Relaxed structures from a DFT study of acetylacetone (enol) adsorbed on a free monolayer of WS2

They can include metastable forms and reference structures, such as a clean host or a free molecule. Learned potentials proposed many of the starting structures, and made any amorphous part.

A slab (C5H8O2S32W16), relaxed in r2SCAN+rVV10 with the first atom held:
63
Lattice="12.6823 0 0 -6.3411 10.9832 0 0 0 24" pbc="T T F"
S 1.585 0.915 5
S 4.756 0.915 5.004
S 7.925 0.916 5.001
S 11.096 0.917 4.995
S -0.001 3.664 5.002
S 3.17 3.662 5.004
S 6.341 3.662 5.004
S 9.511 3.664 5.002
S -1.586 6.408 5.006
S 1.583 6.407 5.005
S 4.756 6.406 5.003
S 7.927 6.407 5.005
S -3.17 9.153 5.006
S -0.001 9.153 5.006
S 3.168 9.152 5
S 6.343 9.152 5
W -0.002 1.832 6.56
W 3.17 1.831 6.564
W 6.341 1.831 6.565
W 9.512 1.832 6.561
W -1.586 4.576 6.566
W 1.584 4.576 6.567
W 4.756 4.576 6.566
W 7.928 4.576 6.567
W -3.171 7.323 6.569
W 0 7.323 6.568
W 3.17 7.322 6.565
W 6.341 7.322 6.565
W -4.757 10.069 6.564
W -1.585 10.069 6.568
W 1.585 10.07 6.565
W 4.756 10.069 6.558
S 1.582 0.919 8.123
S 4.755 0.917 8.129
S 7.93 0.919 8.125
S 11.097 0.915 8.117
S -0.002 3.658 8.129
S 3.17 3.661 8.128
S 6.342 3.661 8.129
S 9.513 3.658 8.13
S -1.586 6.406 8.13
S 1.586 6.407 8.129
S 4.756 6.408 8.128
S 7.925 6.407 8.13
S -3.173 9.155 8.13
S 0.002 9.155 8.13
S 3.175 9.155 8.124
S 6.336 9.155 8.125
H -4.879 10.494 10.655
H 1.972 9.918 10.768
O 9.914 1.602 11.144
H 11.43 1.749 11.12
O -0.296 1.376 11.184
C 12.222 0.081 11.349
C 9.811 0.366 11.322
H 7.679 0.501 11.339
C 4.625 10.509 11.399
H 4.514 9.443 11.54
C -5.542 10.292 11.5
C 2.11 10.733 11.483
H 6.95 9.223 11.565
H -5.019 10.625 12.4
H 2.019 10.299 12.482

A slab (C5H8O2S32W16), relaxed in r2SCAN+rVV10 with the first atom held:
63
Lattice="12.6823 0 0 -6.3411 10.9832 0 0 0 24" pbc="T T F"
S 1.585 0.915 5
S 4.75 0.917 5
S 7.921 0.918 4.994
S 11.095 0.918 4.993
S -0.002 3.664 4.998
S 3.166 3.663 5.001
S 6.336 3.665 4.998
S 9.509 3.666 4.995
S -1.588 6.411 5
S 1.581 6.409 5
S 4.752 6.41 4.999
S 7.924 6.411 4.999
S -3.173 9.155 5.001
S -0.005 9.155 5
S 3.167 9.155 4.997
S 6.34 9.156 4.998
W -0.003 1.832 6.559
W 3.166 1.833 6.563
W 6.337 1.833 6.558
W 9.508 1.834 6.555
W -1.587 4.579 6.56
W 1.581 4.578 6.563
W 4.752 4.579 6.562
W 7.923 4.58 6.559
W -3.174 7.325 6.563
W -0.003 7.325 6.563
W 3.167 7.325 6.561
W 6.338 7.326 6.561
W -4.759 10.071 6.563
W -1.589 10.071 6.563
W 1.582 10.071 6.559
W 4.753 10.071 6.558
S 1.579 0.918 8.127
S 4.753 0.919 8.125
S 7.923 0.919 8.118
S 11.09 0.919 8.115
S -0.005 3.661 8.125
S 3.167 3.664 8.125
S 6.338 3.663 8.122
S 9.51 3.664 8.118
S -1.588 6.408 8.125
S 1.582 6.41 8.125
S 4.752 6.411 8.124
S 7.922 6.409 8.124
S -3.174 9.155 8.126
S -0.001 9.157 8.125
S 3.167 9.158 8.12
S 6.337 9.157 8.123
H 8.182 2.943 10.648
H 5.289 8.448 10.873
H 11.342 1.413 11.185
O 10.595 2.124 11.238
H 3.533 8.385 11.204
O 5.512 10.979 11.197
C 9.488 1.423 11.345
C 4.433 10.35 11.319
C 9.52 0.047 11.363
H 7.36 1.6 11.48
C 8.247 2.229 11.472
C 4.477 8.857 11.472
H 2.256 10.475 11.452
H 8.289 2.812 12.395
H 4.691 8.626 12.52

A slab (C5H8O2S32W16), relaxed in r2SCAN+rVV10 with the first atom held:
63
Lattice="12.6823 0 0 -6.3411 10.9832 0 0 0 24" pbc="T T F"
S 1.585 0.915 5
S 4.758 0.913 5.002
S 7.927 0.914 5.002
S 11.097 0.916 4.999
S 0 3.66 5.003
S 3.17 3.658 5
S 6.344 3.658 5.001
S 9.513 3.659 5.003
S -1.583 6.405 5.003
S 1.584 6.405 5.001
S 4.755 6.404 4.994
S 7.931 6.403 4.998
S -3.168 9.15 5
S 0.001 9.15 5.002
S 3.169 9.152 4.997
S 6.342 9.152 4.994
W -0.001 1.828 6.564
W 3.171 1.828 6.562
W 6.342 1.828 6.565
W 9.513 1.828 6.565
W -1.585 4.575 6.566
W 1.586 4.575 6.564
W 4.756 4.574 6.559
W 7.928 4.575 6.564
W -3.17 7.32 6.563
W 0.002 7.32 6.566
W 3.171 7.322 6.56
W 6.343 7.32 6.555
W -4.755 10.066 6.559
W -1.584 10.066 6.564
W 1.587 10.066 6.563
W 4.755 10.066 6.558
S 1.585 0.911 8.124
S 4.756 0.913 8.126
S 7.928 0.912 8.127
S 11.098 0.91 8.126
S 0.002 3.659 8.127
S 3.172 3.659 8.123
S 6.34 3.661 8.125
S 9.512 3.659 8.128
S -1.585 6.406 8.128
S 1.59 6.407 8.128
S 4.758 6.407 8.114
S 7.924 6.408 8.125
S 6.339 9.148 8.114
S -3.171 9.151 8.125
S 0.002 9.151 8.127
S 3.174 9.151 8.124
H -5.046 10.022 10.717
H 4.984 4.851 10.952
H 3.236 5.231 10.961
O 3.535 7.722 11.202
H 4.282 9.037 11.223
C 4.489 6.917 11.329
O 5.138 9.605 11.283
C 4.199 5.448 11.419
C 5.84 7.375 11.421
C 6.107 8.723 11.402
H 6.651 6.667 11.514
H -4.446 8.536 11.496
C -5.214 9.305 11.524
H 4.149 5.162 12.474
H -5.138 9.858 12.463

A slab (C5H8O2S32W16), relaxed in r2SCAN+rVV10 with the first atom held:
63
Lattice="12.6823 0 0 -6.3411 10.9832 0 0 0 24" pbc="T T F"
S 1.585 0.915 5
S 4.756 0.917 5.005
S 7.923 0.916 5.006
S 11.094 0.916 5.002
S 0 3.664 5.001
S 3.17 3.663 5.004
S 6.339 3.662 5.007
S 9.509 3.663 5.004
S -1.586 6.41 5.005
S 1.585 6.41 5.006
S 4.754 6.408 5.007
S 7.925 6.408 5.006
S -3.17 9.154 5.004
S 0 9.154 5.007
S 3.168 9.154 5.006
S 6.339 9.153 5.003
W -0.001 1.832 6.562
W 3.169 1.832 6.566
W 6.339 1.832 6.569
W 9.51 1.832 6.565
W -1.586 4.578 6.564
W 1.585 4.577 6.566
W 4.753 4.577 6.569
W 7.925 4.578 6.568
W -3.171 7.324 6.567
W -0.001 7.324 6.569
W 3.169 7.324 6.569
W 6.339 7.323 6.567
W -4.757 10.069 6.564
W -1.586 10.07 6.568
W 1.584 10.07 6.569
W 4.755 10.07 6.566
S 1.582 0.917 8.122
S 4.752 0.917 8.132
S 7.926 0.918 8.131
S 11.097 0.917 8.125
S 0.001 3.663 8.124
S 3.167 3.66 8.132
S 6.339 3.662 8.132
S 9.512 3.662 8.129
S -1.586 6.407 8.13
S 1.584 6.407 8.131
S 4.755 6.408 8.131
S 7.925 6.41 8.13
S -3.171 9.156 8.127
S -0.002 9.154 8.131
S 3.171 9.155 8.131
S 6.339 9.155 8.128
H -4.48 8.639 10.718
H -1.118 3.426 10.88
H 10.615 1.924 11.091
H 2.135 1.16 11.197
O 1.16 2.318 11.167
O 2.371 0.161 11.275
C 0.074 1.704 11.297
C 0.033 0.278 11.373
C -1.198 2.489 11.429
C -5.135 10.542 11.383
H 6.628 8.618 11.548
C -5.064 9.067 11.535
H 5.429 10.745 11.466
H -1.344 2.733 12.485
H -4.54 8.823 12.462
